Relaxed structures: BaNbP2O8

One point defect at a time was put into BaNbP2O8: O vacancy (site 1 of 3); O interstitial. The perfect cell has 36 atoms. Its lattice was held, and the atoms relaxed.

A neutral O vacancy (site 1 of 3) in BaNbP2O8 (C2/m), 36-atom cell, relaxed in r2SCAN:
35
Lattice="-0.599 0 7.8339 8.4184 0 -0.054 -4.2092 7.9828 0.027" pbc="T T T"
Ba 8.4 0 -0.022
O 5.704 0 0.83
O 1.521 2.698 0.808
O -2.688 5.285 0.835
P 0.97 2.698 2.213
P 5.179 5.285 2.186
P 5.274 0 2.287
O 0.07 3.931 2.45
O 4.279 4.052 2.423
O 4.393 6.598 2.446
O 4.349 1.256 2.494
O 0.184 1.385 2.473
O 0.14 6.727 2.521
O 6.368 0 3.325
O 2.056 2.736 3.311
O -2.153 5.247 3.338
Nb 3.898 2.615 3.926
Nb -0.02 0 4.013
Nb -0.311 5.368 3.953
O 5.779 2.624 4.511
O 1.569 5.358 4.538
O 3.272 1.244 5.164
O -0.937 6.738 5.191
P 2.218 0 5.361
O -0.589 1.434 5.394
O -0.701 3.942 5.413
O 3.509 4.041 5.386
O 3.62 6.549 5.367
P -1.523 2.642 5.635
P 2.686 5.34 5.608
O 2.002 0 6.894
O 6.342 2.594 6.985
O 2.133 5.389 7.012
Ba 3.579 2.524 7.787
Ba -0.63 5.459 7.814

A neutral O vacancy (site 1 of 3) in BaNbP2O8 (C2/m), 36-atom cell, relaxed in PBEsol:
35
Lattice="-0.552 0 7.7405 8.4105 0 -0.0035 -4.2052 7.9871 0.0017" pbc="T T T"
Ba 8.367 0 0.005
O 5.683 0 0.809
O 1.574 2.732 0.77
O -2.631 5.255 0.771
P 1.002 2.709 2.172
P 5.207 5.278 2.17
P 5.288 0 2.285
O 0.22 1.378 2.408
O 0.085 3.939 2.418
O 4.29 4.048 2.416
O 4.425 6.609 2.406
O 4.367 1.264 2.503
O 0.162 6.723 2.505
O 6.414 0 3.3
O 2.074 2.738 3.296
O -2.131 5.249 3.298
Nb 0.016 0 3.94
Nb 3.907 2.628 3.92
Nb -0.299 5.359 3.921
O 5.781 2.63 4.51
O 1.576 5.357 4.511
O 3.285 1.25 5.139
O -0.92 6.738 5.14
P 2.213 0 5.317
O -0.544 1.433 5.298
O 3.661 6.555 5.297
O -0.692 3.95 5.386
O 3.513 4.037 5.384
P -1.5 2.626 5.58
P 2.705 5.361 5.578
O 2.004 0 6.862
O 6.366 2.514 6.987
O 2.161 5.473 6.988
Ba 3.636 2.47 7.724
Ba -0.569 5.517 7.726

A neutral O interstitial in BaNbP2O8 (C2/m), 36-atom cell, relaxed in r2SCAN:
37
Lattice="-0.599 0 7.8339 8.4184 0 -0.054 -4.2092 7.9828 0.027" pbc="T T T"
Ba 8.233 0 -0.029
Ba 4.09 2.661 0.102
Ba -0.119 5.321 0.129
O 4.89 0 0.497
O 1.503 2.877 0.937
O -2.707 5.105 0.964
P 5.072 0 1.993
O 6.572 0 2.257
P 0.96 2.702 2.341
P 5.17 5.28 2.314
O 4.345 6.554 2.448
O 0.135 1.429 2.475
O 4.398 1.259 2.595
O 0.189 6.724 2.622
O 0.099 3.944 2.693
O 4.308 4.039 2.666
O 2.118 2.648 3.379
O -2.091 5.335 3.406
Nb 7.826 0 3.921
Nb 3.923 2.572 4.054
Nb -0.286 5.411 4.081
O 1.457 0 4.428
O 5.788 2.689 4.614
O 1.579 5.293 4.641
O 6.309 0 4.773
O -0.346 1.701 5.205
O 3.864 6.281 5.178
O 3.381 1.24 5.448
O 3.419 3.887 5.536
O -0.828 6.743 5.475
P 2.422 0 5.598
O -0.79 4.096 5.563
P 2.773 5.3 5.637
P -1.437 2.683 5.665
O 1.788 0 6.961
O 6.5 2.455 7.023
O 2.291 5.528 7.05

A neutral O interstitial in BaNbP2O8 (C2/m), 36-atom cell, relaxed in PBEsol:
37
Lattice="-0.552 0 7.7405 8.4105 0 -0.0035 -4.2052 7.9871 0.0017" pbc="T T T"
Ba 8.19 0 -0.001
Ba 4.132 2.655 0.141
Ba -0.074 5.333 0.142
O 4.916 0 0.497
O 1.547 2.936 0.9
O -2.658 5.051 0.902
P 5.086 0 2.003
O 6.591 0 2.286
P 0.982 2.709 2.295
P 5.188 5.278 2.293
O 0.176 1.41 2.392
O 4.381 6.577 2.39
O 4.406 1.268 2.595
O 0.201 6.72 2.597
O 0.096 3.938 2.665
O 4.301 4.049 2.663
O 2.13 2.646 3.355
O -2.075 5.341 3.357
Nb 7.868 0 3.919
Nb 3.924 2.584 4.041
Nb -0.282 5.403 4.042
O 1.479 0 4.388
O 5.783 2.689 4.6
O 1.578 5.299 4.602
O 6.373 0 4.824
O -0.295 1.734 5.086
O 3.911 6.254 5.084
O 3.399 1.246 5.43
O -0.806 6.741 5.431
O 3.41 3.88 5.524
O -0.796 4.107 5.525
P 2.437 0 5.576
P -1.416 2.669 5.591
P 2.789 5.318 5.589
O 1.792 0 6.941
O 6.525 2.394 7.003
O 2.32 5.593 7.004
